Relaxed surfaces of NiEr2Bi2 (P-4m2)

Miller indices refer to the conventional cell with roughly a = 4.5 Å, c = 6.4 Å. A slab's termination, or an adsorbate's site, needn't be the most stable one. Unless it was free, the lattice is the bulk crystal's, which may come from another functional.

A (001) slab (4 Bi, 4 Er and 2 Ni atoms), relaxed in RPBE:
10
Lattice="4.551 0 0 0 4.551 0 0 0 25.1318" pbc="T T F"
Bi 0 2.276 7.584
Er 2.276 0 7.781
Ni 0 0 9.309
Er 0 2.276 10.948
Bi 2.276 0 10.964
Er 2.276 0 14.184
Bi 0 2.276 14.168
Ni 0 0 15.823
Er 0 2.276 17.351
Bi 2.276 0 17.548

A (001) slab with C added as an adsorbate (8 Bi, 1 C, 8 Er and 4 Ni atoms), relaxed in RPBE with the first 10 atoms held:
21
Lattice="4.551 4.551 0 -4.551 4.551 0 0 0 25.1318" pbc="T T F"
Bi 0 2.276 6.334
Bi 0 6.827 6.334
Er -2.276 4.551 6.531
Er 2.276 4.551 6.531
Ni 0 0 8.059
Ni 0 4.551 8.059
Er 0 2.276 9.698
Bi -2.276 4.551 9.714
Bi 2.276 4.551 9.714
Er 0 6.827 9.698
Er -2.275 4.512 12.896
Er 2.276 4.591 12.896
Bi 0.028 2.276 12.979
Bi -0.027 6.827 12.979
Ni 0.001 0 14.63
Ni 0.001 4.552 14.63
Bi 2.276 4.52 16.173
Bi -2.275 4.583 16.173
Er -0.101 2.276 16.282
Er 0.102 6.827 16.283
C -2.275 2.276 17.123

A (001) slab with C added as an adsorbate (8 Bi, 1 C, 8 Er and 4 Ni atoms), relaxed in RPBE with the first 10 atoms held:
21
Lattice="4.551 4.551 0 -4.551 4.551 0 0 0 25.1318" pbc="T T F"
Bi 0 2.276 6.334
Bi 0 6.827 6.334
Er -2.276 4.551 6.531
Er 2.276 4.551 6.531
Ni 0 0 8.059
Ni 0 4.551 8.059
Er 0 2.276 9.698
Bi -2.276 4.551 9.714
Bi 2.276 4.551 9.714
Er 0 6.827 9.698
Bi 0 2.252 12.933
Er -2.28 4.551 12.924
Er 2.28 4.551 12.924
Bi 0 6.851 12.933
Ni 0 4.551 14.461
Ni 0 0 14.631
Er 0 2.244 16.179
Er 0 6.858 16.179
Bi -2.136 4.551 16.317
Bi 2.136 4.551 16.317
C 0 0 16.669

A (001) slab with CH3 added as an adsorbate (8 Bi, 1 C, 8 Er, 3 H and 4 Ni atoms), relaxed in RPBE with the first 10 atoms held:
24
Lattice="4.551 4.551 0 -4.551 4.551 0 0 0 25.1318" pbc="T T F"
Bi 0 2.276 6.334
Bi 0 6.827 6.334
Er -2.276 4.551 6.531
Er 2.276 4.551 6.531
Ni 0 0 8.059
Ni 0 4.551 8.059
Er 0 2.276 9.698
Bi -2.276 4.551 9.714
Bi 2.276 4.551 9.714
Er 0 6.827 9.698
Er -2.279 4.542 12.938
Er 2.273 4.543 12.938
Bi -0.004 6.818 12.94
Bi -0.003 2.266 12.992
Ni -0.003 4.578 14.596
Ni -0.003 9.057 14.599
Bi -2.275 4.536 16.204
Bi 2.268 4.537 16.204
Er -0.003 6.814 16.153
Er -0.001 2.253 16.528
C 0.008 2.169 18.881
H -0.127 1.147 19.279
H 0.956 2.545 19.308
H -0.799 2.781 19.324

A (001) slab with CH3 added as an adsorbate (8 Bi, 1 C, 8 Er, 3 H and 4 Ni atoms), relaxed in RPBE with the first 10 atoms held:
24
Lattice="4.551 4.551 0 -4.551 4.551 0 0 0 25.1318" pbc="T T F"
Bi 0 2.276 6.334
Bi 0 6.827 6.334
Er -2.276 4.551 6.531
Er 2.276 4.551 6.531
Ni 0 0 8.059
Ni 0 4.551 8.059
Er 0 2.276 9.698
Bi -2.276 4.551 9.714
Bi 2.276 4.551 9.714
Er 0 6.827 9.698
Bi -0.024 2.279 12.942
Er -2.276 4.556 12.917
Er 2.276 4.551 12.915
Bi 0.024 6.83 12.942
Ni -0.002 0.005 14.601
Ni 0.002 4.556 14.601
Bi -2.276 5.061 16.149
Er -0.512 2.29 16.197
Bi 2.276 4.054 16.152
Er 0.512 6.841 16.197
C -2.276 2.322 18.171
H -1.423 2.91 18.58
H 1.423 7.461 18.58
H 2.276 5.912 18.711

A (001) slab (8 Bi, 8 Er and 4 Ni atoms), relaxed in RPBE with the first 10 atoms held:
20
Lattice="4.551 4.551 0 -4.551 4.551 0 0 0 25.1318" pbc="T T F"
Bi 0 2.276 6.334
Bi 0 6.827 6.334
Er -2.276 4.551 6.531
Er 2.276 4.551 6.531
Ni 0 0 8.059
Ni 0 4.551 8.059
Er 0 2.276 9.698
Bi -2.276 4.551 9.714
Bi 2.276 4.551 9.714
Er 0 6.827 9.698
Bi -0.001 2.273 12.919
Er -2.276 4.549 12.937
Er 2.275 4.549 12.937
Bi -0.001 6.824 12.921
Ni -0.001 4.546 14.572
Ni 4.55 4.551 14.572
Er -0.001 2.273 16.103
Er -0.001 6.824 16.107
Bi -2.276 4.548 16.3
Bi 2.275 4.548 16.3
